Relaxed structures: amorphous SiO2/HfO2 with an oxide layer of 50% Bi and 50% Na

Each slab has the added oxide between SiO2 below and HfO2 above. Learned potentials melted, quenched and relaxed it. DFT then relaxed only its middle, for up to 12 steps.

A slab (Bi4Hf24Na4O104Si24), relaxed in r2SCAN:
160
Lattice="10.5 0 0 0 10.5 0 0 0 29" pbc="T T F"
O 1.223 1.496 5.445
O 0.797 4.043 5.438
O 8.543 4.627 5.414
O 10.306 6.548 5.436
O 3.434 2.932 5.729
O 5.775 4.204 5.675
O 0.224 9.252 5.774
Si 10.056 5 5.918
Si 1.808 2.898 6.054
Si 1.114 0.074 6.226
Si 7.151 4.893 6.238
O 6.842 6.506 6.27
O 2.092 7.518 6.266
Si 0.482 7.724 6.318
O 2.669 10.062 6.279
Si 4.738 3.371 6.632
O 4.549 8.046 6.576
Si 3.081 8.616 6.914
Si 5.918 7.465 7.207
O 5.706 2.26 7.402
O 10.038 4.964 7.549
O 0.391 0.531 7.594
O 1.788 3.089 7.691
O 7.397 4.171 7.684
O 6.677 8.809 7.689
O 8.363 1.619 7.779
O 4.088 4.281 7.828
O 0.072 7.45 7.893
Si 7.131 2.637 8.169
Si 9.507 0.617 8.402
O 5.611 6.534 8.499
O 2.691 8.867 8.479
O 8.942 9.605 8.507
Si 2.647 4.184 8.564
O 1.87 5.605 8.553
Si 0.286 5.98 8.574
Si 7.537 9.067 9.034
O 6.843 2.688 9.773
O 9.69 1.058 9.941
Si 6.002 7.101 9.922
O 7.531 7.687 9.88
Si 3.293 8.62 10.002
O 2.89 3.826 10.105
O 10.308 5.958 10.092
O 4.904 8.287 10.132
O 6.863 10.135 10.099
O 2.902 10.122 10.423
O 6.138 5.868 10.877
O 0.768 2.647 11.075
O 2.811 7.511 11.159
Si 9.916 1.819 11.342
Si 7.188 2.731 11.349
Si 2.236 3.123 11.381
O 8.777 3.012 11.524
O 3.27 1.932 11.733
Si 6.443 10.333 11.681
Si 3.281 0.308 11.814
Bi 9.169 6.181 11.909
O 4.857 10.462 12.027
O 6.963 1.32 12.085
O 6.26 3.768 12.22
Si 5.963 5.385 12.398
O 9.982 0.853 12.619
O 4.354 5.603 12.62
Si 3.383 6.955 12.61
O 2.239 4.048 12.701
O 7.055 9.249 12.671
O 9.599 7.984 13.013
O 2.366 10.268 12.97
O 10.37 5.061 13.249
Na 4.307 3.147 13.382
O 6.958 6.077 13.407
O 2.1 6.525 13.539
O 4.176 7.979 13.548
Si 1.399 5.055 13.693
Bi 0.282 9.648 13.778
Na 4.265 10.478 14.275
Bi 7.56 8.29 14.488
O 2.572 1.82 15.138
Na 7.449 1.75 15.057
O 5.21 2.052 15.078
O 1.598 4.488 15.193
Bi 0.385 2.48 15.276
O 8.998 9.843 15.284
Hf 3.817 7.912 15.556
O 2.356 9.143 15.57
O 5.508 9.063 15.557
O 8.925 3.405 15.823
Si 3.903 2.07 15.976
O 3.623 6.276 16.87
O 3.773 3.392 16.957
O 0.416 0.72 17.129
Na 5.673 4.69 17.144
O 4.006 0.871 17.161
O 0.651 3.308 17.226
O 7.648 5.768 17.188
O 7.491 8.559 17.195
O 7.396 0.667 17.255
O 0.424 5.853 17.303
O 0.349 8.656 17.277
Hf 9.254 4.616 17.375
Hf 2.186 4.689 17.467
O 3.941 8.794 17.494
Hf 9.149 9.781 17.464
Hf 2.042 9.732 17.558
Hf 5.825 9.733 17.556
O 5.808 3.019 18.674
O 9.059 3.062 18.704
Hf 7.442 7.05 18.748
Hf 0.483 1.939 18.789
Hf 0.344 7.232 18.815
Hf 3.996 7.183 18.848
Hf 7.408 1.882 18.855
Hf 4.029 2.098 18.862
O 2.269 3.145 19.007
O 2.116 8.303 19.027
O 5.782 8.329 19.005
O 9.124 8.317 19.014
O 9.252 0.535 19.201
O 2.15 0.578 19.181
O 2.314 5.774 19.191
O 5.605 5.867 19.214
O 5.642 0.526 19.254
O 9.21 5.775 19.281
O 0.433 1.675 20.903
O 3.939 1.671 20.898
O 7.444 1.672 20.898
O 0.443 6.927 20.912
O 3.949 6.926 20.903
O 7.443 6.924 20.907
O 0.44 4.401 21.101
O 3.943 4.398 21.088
O 7.443 4.397 21.098
O 0.438 9.646 21.104
O 3.939 9.646 21.097
O 7.443 9.644 21.099
Hf 2.189 0.263 21.386
Hf 5.691 0.26 21.38
Hf 9.189 0.264 21.387
Hf 2.194 5.517 21.387
Hf 5.693 5.515 21.386
Hf 9.191 5.516 21.393
Hf 0.439 2.928 22.487
Hf 3.941 2.928 22.479
Hf 7.44 2.924 22.484
Hf 0.44 8.18 22.497
Hf 3.942 8.177 22.49
Hf 7.441 8.176 22.493
O 5.692 1.632 22.849
O 2.189 1.636 22.854
O 9.187 1.633 22.86
O 2.194 4.077 22.909
O 5.688 4.074 22.91
O 9.188 4.075 22.917
O 2.199 6.885 22.862
O 5.692 6.882 22.863
O 9.19 6.884 22.869
O 2.19 9.328 22.917
O 5.69 9.326 22.913
O 9.188 9.327 22.921

A slab (Bi4Hf24Na4O104Si24), relaxed in r2SCAN:
160
Lattice="10.5 0 0 0 10.5 0 0 0 29" pbc="T T F"
O 5.078 5.465 5.314
O 4.267 8.167 5.261
O 4.216 2.88 5.389
O 3.462 0.288 5.503
O 9.48 2.924 5.701
O 1.594 2.156 5.783
O 6.843 3.628 5.753
Si 5.203 6.975 5.94
O 1.657 8.867 5.899
Si 5.261 3.991 6.014
O 6.788 7.422 6.042
Si 3.259 9.254 6.011
O 10.28 0.239 6.136
Si 3.172 1.799 6.06
O 8.656 5.58 6.223
Si 0.085 1.847 6.332
Si 8.335 3.964 6.327
O 9.494 8.159 6.272
Si 0.212 9.227 6.623
Si 8.275 7.118 6.704
O 4.516 6.729 7.379
O 4.916 3.97 7.626
O 3.715 9.208 7.581
O 3.427 1.845 7.671
O 0.013 2.103 7.933
O 8.313 3.641 7.908
O 0.502 9.185 8.241
O 8.092 7.309 8.324
Si 3.869 7.798 8.379
Si 4.4 2.756 8.599
Si 9.313 2.744 8.802
O 2.362 7.375 8.807
O 5.733 1.923 8.994
O 8.371 1.549 9.371
Si 0.959 8.124 9.412
O 4.984 8.18 9.472
O 10.176 7.152 9.74
Si 8.548 7.051 9.824
O 3.707 3.287 9.967
O 10.087 3.51 9.966
Si 6.929 1.856 10.105
O 8.213 5.606 10.411
O 7.561 8.131 10.617
O 7.064 3.325 10.789
Si 5.889 8.082 10.803
O 1.004 8.9 10.85
O 7.093 0.683 11.248
Na 9.102 10.241 11.174
O 5.504 6.59 11.282
O 4.899 1.573 11.44
Si 4.047 2.938 11.533
Si 0.084 3.577 11.506
Si 7.881 4.5 11.53
O 1.21 4.683 11.649
O 5.422 9.317 11.733
O 0.357 2.067 12.097
Si 5.759 0.366 12.196
O 4.642 4.286 12.246
O 9.215 4.004 12.286
O 2.808 2.486 12.438
Si 0.965 8.962 12.533
Si 5.532 5.654 12.606
O 1.761 10.405 12.663
O 7.045 5.098 12.759
Si 1.629 1.51 12.974
O 1.731 7.691 13.127
Bi 2.313 5.578 13.245
O 9.918 9.081 13.171
O 5.677 0.55 13.729
O 5.083 6.557 13.808
Na 3.675 10.204 14.436
O 1.672 1.629 14.555
O 0.967 4.996 14.63
O 7.439 8.518 14.669
Si 9.055 8.585 14.678
Bi 9.368 4.899 14.954
O 9.685 7.12 14.994
O 1.77 9.474 15.447
Hf 5.665 7.534 15.599
Na 6.735 0.556 15.668
O 6.934 5.781 15.786
O 9.562 9.709 15.794
O 9.889 2.2 15.874
O 3.714 6.705 15.935
Hf 0.715 0.602 16.031
Bi 1.578 7.479 15.983
O 4.851 9.393 16.204
O 7.32 3.128 16.352
Si 6.628 4.53 16.762
O 9.661 4.728 17.047
O 5.067 4.46 17.241
Na 3.539 2.751 17.275
O 2.298 0.741 17.523
Hf 9.009 2.532 17.578
O 5.538 7.285 17.581
O 7.832 0.647 17.738
O 2.426 4.701 17.774
O 10.492 7.862 17.81
O 10.315 0.756 17.89
O 7.961 7.895 17.863
O 2.723 8.012 17.946
Hf 3.846 6.142 18.002
Hf 3.971 9.931 17.955
O 7.385 4.791 18.233
Hf 9.17 9.539 18.21
O 5 1.182 18.25
Hf 9.085 6.228 18.299
O 0.023 2.922 19.008
Hf 6.608 0.7 19.346
O 5.386 9.413 19.317
Hf 1.295 0.933 19.381
Hf 1.379 4.357 19.402
Hf 6.496 7.692 19.365
Hf 1.314 7.905 19.449
O 0.154 6.036 19.515
Bi 5.83 4.005 19.584
O 7.643 2.481 19.736
O 5.229 6.069 19.668
O 0.116 9.608 19.67
O 2.648 9.814 19.799
O 2.516 2.619 19.88
O 2.648 6.225 19.871
O 7.899 9.603 19.857
O 8.016 6.398 19.979
O 1.452 0.911 21.533
O 6.702 0.908 21.533
O 1.452 4.409 21.534
O 6.7 4.411 21.535
O 1.452 7.911 21.532
O 6.703 7.906 21.532
O 3.98 0.911 21.734
O 9.232 0.907 21.733
O 3.98 4.413 21.733
O 9.23 4.405 21.734
O 3.981 7.911 21.731
O 9.231 7.908 21.73
Hf 2.87 2.661 22.017
Hf 8.119 2.656 22.018
Hf 2.869 6.162 22.018
Hf 8.12 6.157 22.017
Hf 2.87 9.66 22.017
Hf 8.12 9.659 22.017
Hf 0.208 0.906 23.12
Hf 5.455 0.909 23.12
Hf 0.206 4.405 23.12
Hf 5.455 4.41 23.121
Hf 0.205 7.907 23.119
Hf 5.457 7.909 23.119
O 1.504 2.658 23.491
O 4.31 2.663 23.546
O 6.75 2.658 23.489
O 9.562 2.656 23.545
O 1.504 6.16 23.491
O 4.312 6.163 23.544
O 6.754 6.162 23.492
O 9.563 6.157 23.542
O 1.504 9.658 23.491
O 4.312 9.659 23.544
O 6.752 9.662 23.489
O 9.562 9.657 23.544

A slab (Bi4Hf24Na4O104Si24), relaxed in r2SCAN:
160
Lattice="10.5 0 0 0 10.5 0 0 0 29" pbc="T T F"
O 6.141 0.869 5.268
O 5.346 5.989 5.447
O 4.824 8.987 5.389
O 6.362 3.542 5.495
O 8.602 1.873 5.555
O 3.577 0.885 5.889
Si 7.016 2.098 5.895
Si 4.957 0.007 5.997
O 0.947 1.643 6.029
O 10.083 3.88 6.018
O 1.465 5.712 6.123
O 9.335 6.486 6.079
Si 5.143 7.518 6.056
Si 9.977 2.309 6.364
Si 5.979 4.816 6.425
O 6.708 7.78 6.537
Si 10.425 5.354 6.575
Si 2.174 0.802 6.709
O 1.809 9.721 6.681
O 3.753 7.246 6.92
Si 7.979 6.825 6.955
O 7.331 5.355 7.144
Si 2.366 6.455 7.274
O 6.782 2.084 7.508
O 5.356 10.391 7.594
O 5.014 4.557 7.705
O 1.222 7.476 7.819
O 9.706 1.882 7.911
Si 1.21 9.049 8.029
O 10.347 5.186 8.19
O 2.41 1.189 8.305
O 8.545 7.534 8.274
O 10.334 9.829 8.304
Si 6.513 0.741 8.365
O 2.702 5.34 8.401
O 7.905 10.429 8.384
Si 9.359 0.531 8.745
Si 4.13 4.897 9.022
O 2.266 9.322 9.265
Si 2.379 0.372 9.717
O 3.916 3.508 9.794
Si 10.463 5.215 9.784
Si 8.36 7.177 9.81
O 6.203 1.118 9.912
O 4.579 6.016 10.086
O 6.812 7.107 10.084
O 8.954 5.697 10.246
O 9.252 0.913 10.295
O 0.325 3.719 10.314
O 3.577 0.989 10.572
O 9.161 8.36 10.56
O 1.158 0.582 10.741
O 0.922 6.24 10.655
Si 3.749 2.532 11.057
Si 5.624 6.731 11.114
Si 10.27 0.782 11.522
Si 6.33 1.387 11.554
Na 7.619 4.228 11.668
O 5.186 8.158 11.731
Si 0.84 3.397 11.829
O 5.094 2.455 11.917
O 2.431 3.068 11.898
O 7.651 2.071 12.069
Si 9.212 8.576 12.157
O 6.134 5.775 12.297
Si 0.805 6.309 12.302
O 6.005 0.02 12.381
O 0.011 2.125 12.424
O 9.923 10.01 12.473
O 0.398 4.716 12.69
O 10.07 7.318 12.748
O 7.722 8.53 12.739
Si 6.101 8.98 12.837
O 2.081 6.631 13.195
Na 7.851 2.316 14.283
O 5.699 8.551 14.305
Bi 5.542 6.006 14.49
O 6.241 3.991 14.683
Bi 1.79 5.537 15.172
O 3.422 3.7 15.316
Bi 2.197 2.052 15.49
Bi 8.757 7.872 15.708
Na 4.211 9.071 15.85
O 3.966 1.146 15.935
O 7.221 6.441 15.851
O 3.379 6.577 15.971
O 10.395 6.581 15.991
Hf 5.335 2.958 16.093
O 6.944 1.759 16.242
O 5.493 4.585 17.431
O 1.982 2.236 17.59
O 1.62 4.905 17.639
O 2.018 10.055 17.639
O 8.539 10.178 17.621
O 8.759 4.865 17.837
O 8.677 7.485 17.789
O 5.211 10.034 17.755
Na 0.059 0.759 17.887
O 5.22 7.218 17.876
Hf 6.888 0.719 18.016
O 5.128 2.114 18.038
O 1.683 7.381 17.985
Hf 6.982 6.054 18.06
Hf 10.479 6.146 18.148
Hf 3.37 6.237 18.052
Hf 3.505 0.74 18.22
Hf 1.686 3.474 19.253
O 3.524 4.648 19.341
Hf 1.698 8.883 19.331
Hf 8.76 8.924 19.348
Hf 5.235 3.582 19.371
Hf 8.825 3.621 19.449
Hf 5.259 8.679 19.361
O 7.259 2.143 19.519
O 10.408 2.279 19.6
O 6.913 4.701 19.616
O 10.483 9.876 19.566
O 0.07 4.753 19.657
O 6.999 7.342 19.74
O 3.532 9.892 19.715
O 6.938 9.893 19.656
O 3.341 2.127 19.814
O 3.505 7.367 19.783
O 10.349 7.378 19.776
O 1.723 3.273 21.449
O 5.217 3.275 21.447
O 8.725 3.272 21.446
O 1.722 8.522 21.444
O 5.217 8.525 21.444
O 8.725 8.523 21.441
O 1.726 0.746 21.639
O 5.225 0.75 21.638
O 8.726 0.748 21.64
O 1.728 5.995 21.64
O 5.225 5.999 21.639
O 8.727 5.997 21.634
Hf 3.475 1.867 21.931
Hf 6.976 1.865 21.93
Hf 10.477 1.864 21.931
Hf 3.475 7.116 21.93
Hf 6.977 7.114 21.925
Hf 10.478 7.114 21.927
Hf 1.726 4.529 23.033
Hf 5.225 4.532 23.03
Hf 8.727 4.531 23.026
Hf 1.725 9.778 23.029
Hf 5.224 9.781 23.028
Hf 8.726 9.777 23.027
O 3.474 3.239 23.403
O 6.975 3.24 23.398
O 10.476 3.237 23.402
O 3.473 8.489 23.399
O 6.976 8.488 23.393
O 10.475 8.486 23.396
O 3.477 0.431 23.458
O 6.975 0.429 23.457
O 10.476 0.427 23.458
O 3.478 5.682 23.46
O 6.979 5.68 23.454
O 10.475 5.68 23.456

A slab (Bi4Hf24Na4O104Si24), relaxed in r2SCAN:
160
Lattice="10.5 0 0 0 10.5 0 0 0 29" pbc="T T F"
O 1.266 4.502 5.287
O 0.423 7.21 5.396
O 9.204 5.132 5.464
O 2.024 1.841 5.613
O 6.231 4.824 5.652
O 7.524 7.031 5.721
O 1.295 9.807 5.681
O 9.134 9.117 5.835
O 6.347 9.361 5.802
Si 0.225 5.643 5.852
O 3.734 3.728 5.996
Si 2.143 3.384 6.116
Si 7.704 5.474 6.059
Si 0.193 8.676 6.121
O 3.873 10.435 6.204
Si 2.305 0.413 6.346
Si 7.675 8.526 6.282
Si 4.957 4.532 6.681
Si 5.14 9.681 6.877
O 4.251 5.845 7.319
O 0.579 5.734 7.446
O 7.866 5.01 7.607
O 4.654 8.32 7.617
O 1.551 3.405 7.658
O 0.396 8.59 7.712
O 2.048 0.667 7.93
O 5.615 3.677 7.898
O 7.579 8.41 7.908
O 5.914 10.472 8.079
O 7.849 2.363 8.347
Si 7.139 3.821 8.427
Si 4.088 7.032 8.406
Si 1.022 4.642 8.57
O 2.556 7.418 8.757
O 10.274 1.295 8.912
Si 7.001 9.549 8.902
Si 1.189 8.236 9.06
Si 1.216 0.7 9.297
O 8.191 10.477 9.36
Si 8.748 1.502 9.491
O 10.219 4.679 9.57
O 2.243 4.897 9.638
Na 7.483 6.656 9.585
O 4.905 6.633 9.736
O 1.305 9.648 9.858
O 7.064 4.362 9.957
O 0.285 7.247 9.966
O 6.546 8.693 10.186
O 1.966 1.662 10.338
Si 10.123 5.939 10.692
O 8.688 2.027 10.964
O 5.355 2.78 11.231
Si 2.207 4.972 11.267
Si 6.431 3.987 11.399
O 8.748 6.194 11.369
Si 4.736 6.578 11.359
O 5.454 0.093 11.462
O 3.225 6.146 11.737
Si 6.199 9.178 11.734
O 0.739 5.428 11.819
Si 2.103 1.996 11.926
O 5.704 5.39 11.876
O 2.52 3.597 12.002
O 5.069 7.976 12.089
Si 5.022 1.474 12.167
O 3.453 1.287 12.449
Na 9.628 3.415 12.476
O 7.388 3.645 12.65
O 0.769 1.692 12.718
O 7.356 9.252 12.78
Bi 9.353 0.327 13.284
Na 8.36 7.303 13.495
O 5.818 1.691 13.562
O 10.114 8.911 13.603
Bi 1.417 7.871 13.786
Si 6.924 2.827 14.024
O 2.154 9.825 14.314
O 8.171 1.982 14.642
Bi 4.948 5.649 14.782
O 6.184 3.943 14.944
O 10.463 6.513 15.05
O 10.446 0.821 15.127
Bi 1.203 4.681 15.083
Na 4.451 9.547 15.092
Si 1.572 0.518 15.21
O 2.583 1.771 15.216
O 9.839 3.855 15.176
O 6.391 7.032 15.233
O 2.645 7.124 15.344
Hf 9.449 2.31 16.373
O 1.746 0.053 16.8
O 7.716 3.225 16.934
O 4.614 5.716 16.922
O 4.713 0.514 17.024
O 8.004 0.722 17.025
O 4.589 3.052 17.045
Hf 9.874 6.771 17.041
O 1.015 2.718 17.054
O 1.227 5.434 17.089
O 8.082 5.791 17.052
O 4.629 8.24 17.063
Hf 2.947 1.859 17.268
Hf 6.502 7.155 17.304
O 8.514 8.281 17.309
Hf 2.869 7.136 17.391
Hf 6.279 1.921 17.478
O 0.86 8.044 17.591
O 9.636 3.184 18.511
Hf 8.108 9.895 18.492
Hf 0.937 4.123 18.626
Hf 4.542 4.444 18.584
Hf 8.007 4.434 18.552
Hf 1.286 9.749 18.591
Hf 4.671 9.669 18.555
O 6.447 8.644 18.705
O 2.81 3.3 18.794
O 9.9 5.769 18.942
O 2.951 8.581 18.859
O 9.958 0.114 18.973
O 2.881 0.617 19.014
O 6.276 3.296 18.971
O 2.997 5.859 19.018
O 6.311 5.865 18.963
O 6.378 0.609 19.059
O 4.641 4.643 20.689
O 8.137 4.647 20.686
O 1.137 4.652 20.686
O 1.132 9.898 20.686
O 4.638 9.894 20.691
O 8.129 9.897 20.689
O 1.137 1.922 20.888
O 4.638 1.919 20.895
O 8.135 1.922 20.89
O 1.135 7.174 20.872
O 4.634 7.168 20.88
O 8.132 7.172 20.876
Hf 2.885 0.808 21.182
Hf 6.386 0.805 21.183
Hf 9.884 0.808 21.175
Hf 2.883 6.055 21.17
Hf 6.384 6.053 21.17
Hf 9.884 6.057 21.164
Hf 1.137 3.394 22.272
Hf 4.639 3.39 22.276
Hf 8.139 3.393 22.274
Hf 1.133 8.638 22.265
Hf 4.635 8.635 22.27
Hf 8.133 8.636 22.268
O 2.884 4.681 22.642
O 6.389 4.68 22.644
O 9.886 4.683 22.637
O 2.88 9.926 22.644
O 6.383 9.924 22.649
O 9.88 9.927 22.64
O 2.887 2.242 22.708
O 6.389 2.24 22.711
O 9.888 2.242 22.703
O 2.882 7.486 22.696
O 6.384 7.484 22.696
O 9.885 7.486 22.692

A slab (Bi4Hf24Na4O104Si24), relaxed in r2SCAN:
160
Lattice="10.5 0 0 0 10.5 0 0 0 29" pbc="T T F"
O 4.432 2.27 5.252
O 1.666 3.479 5.369
O 6.175 0.134 5.537
O 9.395 3.806 5.596
O 7.003 2.709 5.669
O 8.606 9.774 5.92
Si 5.783 1.675 5.979
Si 3.135 2.977 5.985
O 7.207 5.324 6.212
O 6.801 7.912 6.194
O 0.163 8.031 6.243
Si 0.353 3.848 6.32
Si 7.929 3.869 6.322
Si 7.053 9.508 6.363
O 0.58 0.2 6.477
O 3.737 4.37 6.55
O 2.503 6.864 6.696
Si 10.016 9.482 6.66
O 0.433 5.36 6.937
O 2.725 1.775 6.99
Si 6.63 6.561 7.099
Si 0.928 6.899 7.15
Si 3.577 5.791 7.295
O 5.041 6.431 7.387
Si 1.262 1.297 7.48
O 0.365 2.667 7.467
O 5.627 1.62 7.613
O 8.175 3.65 7.909
O 6.676 9.743 7.936
O 9.646 9.429 8.228
O 7.392 6.573 8.543
Si 6.426 0.661 8.671
O 2.892 5.455 8.727
O 0.65 7.372 8.705
O 1.536 0.612 8.908
O 7.923 1.244 8.934
Si 8.474 2.776 9.293
Si 10.189 8.517 9.429
Na 0.756 4.231 9.704
O 9.224 4.891 9.769
Si 8.318 6.183 9.836
O 9.948 2.109 9.885
O 5.586 0.289 10.006
O 5.161 4.788 10.002
Si 0.474 0.808 10.19
Si 3.632 5.297 10.179
O 9.092 7.618 10.171
O 7.338 3.224 10.386
O 0.045 9.726 10.485
Si 5.901 3.661 10.935
O 2.802 4.084 10.868
O 4.895 2.449 11.114
O 3.445 6.62 11.091
O 7.399 6.195 11.216
Si 5.113 0.878 11.461
O 1.214 1.264 11.523
O 3.648 0.4 11.963
O 0.72 4.369 12.114
Na 8.186 8.277 12.219
Si 2.293 4.041 12.418
O 6.126 4.268 12.432
O 6.255 0.632 12.561
Si 7.34 5.327 12.58
Si 2.337 1.055 12.692
Si 3.257 6.833 12.724
O 8.675 4.472 12.931
O 9.976 6.696 12.983
O 2.616 2.64 13.132
Si 10.168 5.103 13.119
O 2.033 7.748 13.14
O 3.018 5.249 13.266
O 4.677 7.406 13.252
O 6.967 6.281 13.822
O 1.828 0.233 13.949
O 6.872 8.775 14.098
Si 5.92 7.49 14.332
Bi 0.32 7.939 14.534
O 0.346 4.747 14.57
Bi 6.545 0.325 14.654
O 4.654 10.229 15.046
Bi 6.421 4.487 15.726
Na 2.75 4.879 15.774
O 5.391 7.123 15.803
Bi 2.834 9.788 15.766
O 9.165 6.673 15.936
O 1.777 7.303 15.892
O 5.664 2.561 16.044
O 8.314 3.7 16.009
Hf 9.88 4.813 16.226
O 0.465 3.498 17.395
O 0.353 0.719 17.622
O 3.397 0.663 17.625
O 6.766 0.664 17.645
Na 8.82 1.885 17.573
O 3.39 3.239 17.626
O 6.837 5.609 17.578
O 3.557 8.499 17.636
O 3.516 5.961 17.733
O 7.083 8.325 17.711
O 0.038 8.499 17.677
Hf 5.124 1.872 17.856
O 0.054 5.938 17.875
Hf 5.297 7.282 17.923
Hf 1.781 7.313 18.027
Hf 8.858 7.381 17.987
Hf 1.765 2.058 18.146
O 5.494 3.472 19.049
O 8.781 3.608 19.079
Hf 3.567 4.626 19.215
Hf 7.088 9.928 19.209
Hf 0 10.004 19.202
Hf 0.08 4.534 19.331
Hf 7.135 4.646 19.349
Hf 3.562 9.844 19.311
O 5.296 8.75 19.418
O 8.816 8.794 19.449
O 1.8 8.772 19.453
O 1.785 3.455 19.641
O 8.791 0.736 19.703
O 5.149 0.803 19.697
O 1.82 6.001 19.683
O 5.28 6.015 19.676
O 8.693 6.115 19.666
O 1.828 0.797 19.755
O 0.027 4.888 21.371
O 3.526 4.891 21.369
O 7.035 4.89 21.371
O 0.028 10.139 21.37
O 3.529 10.143 21.37
O 7.035 10.138 21.371
O 0.027 2.167 21.567
O 3.524 2.17 21.563
O 7.025 2.167 21.568
O 0.024 7.417 21.57
O 3.524 7.418 21.567
O 7.021 7.416 21.569
Hf 1.775 1.055 21.854
Hf 5.274 1.057 21.855
Hf 8.776 1.054 21.854
Hf 1.773 6.306 21.856
Hf 5.272 6.306 21.857
Hf 8.773 6.304 21.857
Hf 0.027 3.64 22.956
Hf 3.525 3.641 22.954
Hf 7.028 3.64 22.955
Hf 0.025 8.891 22.956
Hf 3.525 8.892 22.955
Hf 7.025 8.89 22.956
O 1.775 4.936 23.328
O 5.276 4.935 23.326
O 8.777 4.935 23.331
O 1.774 10.186 23.327
O 5.276 10.185 23.325
O 8.777 10.184 23.328
O 1.777 2.495 23.38
O 5.273 2.496 23.38
O 8.776 2.494 23.378
O 1.775 7.746 23.381
O 5.271 7.744 23.383
O 8.772 7.744 23.381

A slab (Bi4Hf24Na4O104Si24), relaxed in r2SCAN:
160
Lattice="10.5 0 0 0 10.5 0 0 0 29" pbc="T T F"
O 7.487 4.775 5.266
O 4.785 4.361 5.375
O 6.222 2.207 5.538
O 2.153 3.563 5.735
O 9.976 4.324 5.699
O 9.567 6.902 5.731
Si 6.265 3.812 5.824
O 0.274 1.742 6.025
Si 8.825 5.439 6.029
O 1.538 8.068 5.951
O 9.984 9.557 6.12
O 6.051 10.086 6.098
O 8.296 1.01 6.192
Si 0.625 3.317 6.269
Si 3.409 4.463 6.258
O 2.889 5.972 6.28
O 4.306 8.141 6.355
Si 6.728 1.001 6.522
Si 10.488 8.053 6.469
Si 9.77 0.587 6.612
Si 2.859 7.511 6.72
Si 5.507 8.925 7.101
O 6.395 3.799 7.445
O 8.242 5.737 7.515
O 6.797 7.999 7.539
O 0.604 3.731 7.823
O 3.838 4.085 7.792
O 6.477 1.127 8.15
O 0.049 7.833 8.121
O 9.853 0.628 8.219
Si 7.15 6.618 8.332
O 2.609 7.785 8.303
O 4.895 9.647 8.419
Si 5.287 4.387 8.454
O 5.663 5.964 8.52
Si 1.307 8.316 9.124
Si 1.047 3.478 9.325
O 1.3 9.903 9.336
Si 5.838 0.115 9.353
Si 0.322 0.677 9.509
O 1.36 1.917 9.489
O 7.783 7.095 9.72
O 2.236 4.444 9.819
Na 9.869 6.22 9.782
O 5.546 3.729 9.887
O 10.277 3.948 10.221
O 6.855 9.551 10.186
O 4.992 0.929 10.45
O 1.027 7.709 10.601
O 9.867 0.81 10.79
O 7.795 2.538 10.764
Si 6.916 8.025 10.801
O 5.453 7.419 10.966
Si 6.543 3.492 11.16
Si 2.739 4.269 11.368
O 3.284 2.769 11.479
O 7.004 4.961 11.669
O 3.789 5.424 11.678
Si 4.466 1.69 11.832
Si 8.795 1.652 11.75
Si 10.333 4.163 11.859
O 3.23 8.016 11.927
O 9.499 5.539 11.993
Si 4.376 6.906 12.091
O 7.794 7.564 12.125
Si 1.643 8.166 12.164
O 5.689 2.699 12.281
O 1.384 4.33 12.283
O 9.669 2.858 12.525
Si 8.001 5.926 12.542
Na 9.484 9.334 12.621
O 1.296 9.696 12.569
O 8.136 0.637 12.72
O 3.915 0.751 12.979
O 1.013 7.162 13.215
O 5.021 6.772 13.531
Bi 1.942 0.832 13.95
O 7.899 5.651 14.086
Na 8.204 0.221 14.845
O 9.639 8.798 14.781
Bi 4.798 5.104 14.876
Bi 0.902 7.827 15.338
Bi 8.007 7.432 15.452
O 2.727 0.024 15.626
O 9.96 1.279 15.595
Na 8.97 3.405 15.648
O 2.985 5.704 15.676
O 9.93 6.356 15.947
O 6.016 6.202 16.088
Hf 9.882 0.661 17.391
O 7.858 1.833 17.353
O 0.748 9.533 17.394
O 4.627 1.641 17.465
O 4.647 4.353 17.53
O 8.03 9.773 17.457
Hf 2.954 0.432 17.636
O 1.28 1.578 17.566
O 0.974 4.351 17.582
O 8.125 4.548 17.636
O 8.052 7.016 17.588
O 4.794 9.642 17.555
Hf 2.793 5.466 17.655
Hf 6.358 0.575 17.948
Hf 6.261 5.788 18.047
Hf 9.885 5.75 17.995
O 1.373 6.889 18.013
O 4.204 6.784 18.295
O 9.798 1.988 19.04
Hf 1.126 2.966 19.087
Hf 4.566 3.026 19.095
Hf 8.083 3.098 19.059
Hf 0.888 8.533 19.107
Hf 4.712 8.47 19.142
Hf 8.117 8.484 19.084
O 2.922 1.835 19.335
O 6.333 1.942 19.414
O 9.773 7.246 19.351
O 6.405 7.307 19.38
O 2.799 9.487 19.365
O 2.834 4.415 19.512
O 6.309 4.451 19.587
O 9.831 4.455 19.609
O 6.398 9.798 19.585
O 9.784 9.767 19.585
O 1.081 3.316 21.237
O 4.583 3.312 21.235
O 8.078 3.314 21.234
O 1.085 8.565 21.241
O 4.578 8.564 21.235
O 8.08 8.563 21.238
O 1.08 0.593 21.433
O 4.578 0.592 21.434
O 8.08 0.59 21.432
O 1.081 5.843 21.432
O 4.581 5.841 21.429
O 8.081 5.842 21.432
Hf 2.83 4.729 21.718
Hf 6.33 4.729 21.718
Hf 9.83 4.73 21.719
Hf 2.829 9.978 21.723
Hf 6.328 9.979 21.72
Hf 9.83 9.98 21.722
Hf 1.08 2.066 22.822
Hf 4.58 2.066 22.822
Hf 8.079 2.067 22.819
Hf 1.082 7.314 22.824
Hf 4.581 7.316 22.82
Hf 8.081 7.316 22.823
O 2.828 0.919 23.248
O 6.33 0.92 23.244
O 9.829 0.921 23.247
O 2.831 3.361 23.194
O 6.33 3.363 23.196
O 9.827 3.362 23.193
O 2.832 6.168 23.244
O 6.331 6.17 23.244
O 9.831 6.17 23.246
O 2.833 8.611 23.2
O 6.327 8.612 23.194
O 9.829 8.611 23.197
